Relaxed structures from a DFT study of gaseous ZnCl(hfac); name: chloro(hexafluoroacetylacetonato)zinc

They can include metastable forms and fragments. An ion may have rearranged or come apart. Learned potentials proposed many of the starting structures.

The neutral form of ZnCl(hfac) (5 C, 1 Cl, 6 F, 1 H, 2 O and 1 Zn atoms, singlet), relaxed in ωB97X-D3(BJ):
16
pbc="F F F"
Zn -1.452 2.092 -0.625
Cl -2.609 3.776 -1.133
F 2.247 -1.529 -1.543
C 1.679 -0.409 -2.014
F 2.637 0.516 -2.158
F 1.161 -0.677 -3.218
C 0.576 0.13 -1.072
O -0.017 1.143 -1.537
C 0.35 -0.514 0.151
C -0.627 -0.07 1.05
C -0.82 -0.828 2.386
F -0.663 0.018 3.412
F -2.056 -1.34 2.44
F 0.057 -1.832 2.532
O -1.415 0.907 0.919
H 0.952 -1.382 0.41

The cation of ZnCl(hfac) (5 C, 1 Cl, 6 F, 1 H, 2 O and 1 Zn atoms, charge +1, doublet), relaxed in ωB97X-D3(BJ):
16
pbc="F F F"
Zn -1.81 1.975 -0.791
Cl -3.155 3.433 -1.362
F -1.078 -2.453 1.724
C -1.398 -2.249 0.443
F -0.669 -3.062 -0.328
F -2.682 -2.457 0.248
C -1.012 -0.785 0.085
O -1.889 0.003 -0.26
C 0.406 -0.44 0.192
C 0.91 0.896 -0.127
C 2.446 1.106 0.004
F 3.044 0.247 -0.827
F 2.778 2.343 -0.294
F 2.792 0.817 1.262
O 0.203 1.834 -0.487
H 1.115 -1.209 0.517

The anion of ZnCl(hfac) (5 C, 1 Cl, 6 F, 1 H, 2 O and 1 Zn atoms, charge -1, doublet), relaxed in ωB97X-D3(BJ):
16
pbc="F F F"
Zn -1.395 2.025 -0.609
Cl -2.571 3.77 -1.125
F 2.293 -1.497 -1.474
C 1.67 -0.405 -1.984
F 2.648 0.509 -2.231
F 1.205 -0.773 -3.209
C 0.584 0.139 -1.093
O -0.013 1.204 -1.617
C 0.314 -0.471 0.137
C -0.654 -0.065 1.062
C -0.824 -0.82 2.354
F -0.631 -0.033 3.448
F -2.077 -1.333 2.498
F 0.029 -1.866 2.487
O -1.495 0.957 0.958
H 0.915 -1.34 0.399

The neutral form of Zn(hfac) (5 C, 6 F, 1 H, 2 O and 1 Zn atoms, doublet), relaxed in ωB97X-D3(BJ):
15
pbc="F F F"
Zn 1.107 2.477 1.322
F -0.925 -0.297 -2.759
C -0.462 0.901 -2.37
F -1.437 1.802 -2.558
F 0.57 1.224 -3.163
C -0.01 0.916 -0.889
O 0.42 2.04 -0.518
C -0.116 -0.264 -0.141
C 0.275 -0.328 1.204
C 0.117 -1.67 1.959
F -0.392 -2.642 1.186
F 1.309 -2.084 2.413
F -0.7 -1.507 3.01
O 0.757 0.588 1.921
H -0.514 -1.156 -0.617

The cation of Zn(hfac) (5 C, 6 F, 1 H, 2 O and 1 Zn atoms, charge +1, singlet), relaxed in ωB97X-D3(BJ):
15
pbc="F F F"
Zn 1.017 2.23 1.192
F -0.92 -0.295 -2.719
C -0.462 0.908 -2.381
F -1.429 1.81 -2.547
F 0.576 1.22 -3.157
C 0 0.943 -0.9
O 0.439 2.106 -0.561
C -0.094 -0.212 -0.113
C 0.285 -0.325 1.231
C 0.11 -1.679 1.97
F -0.392 -2.609 1.161
F 1.3 -2.079 2.416
F -0.715 -1.497 3
O 0.785 0.581 1.999
H -0.5 -1.103 -0.589

The anion of Zn(hfac) (5 C, 6 F, 1 H, 2 O and 1 Zn atoms, charge -1, singlet), relaxed in ωB97X-D3(BJ):
15
pbc="F F F"
Zn 1.426 3.044 1.609
F -0.968 -0.36 -2.759
C -0.484 0.847 -2.381
F -1.467 1.744 -2.611
F 0.525 1.139 -3.229
C -0.003 0.922 -0.9
O 0.429 2.034 -0.576
C -0.12 -0.262 -0.139
C 0.275 -0.333 1.216
C 0.082 -1.709 1.924
F -0.437 -2.681 1.136
F 1.259 -2.178 2.39
F -0.746 -1.592 2.984
O 0.758 0.537 1.949
H -0.53 -1.151 -0.612
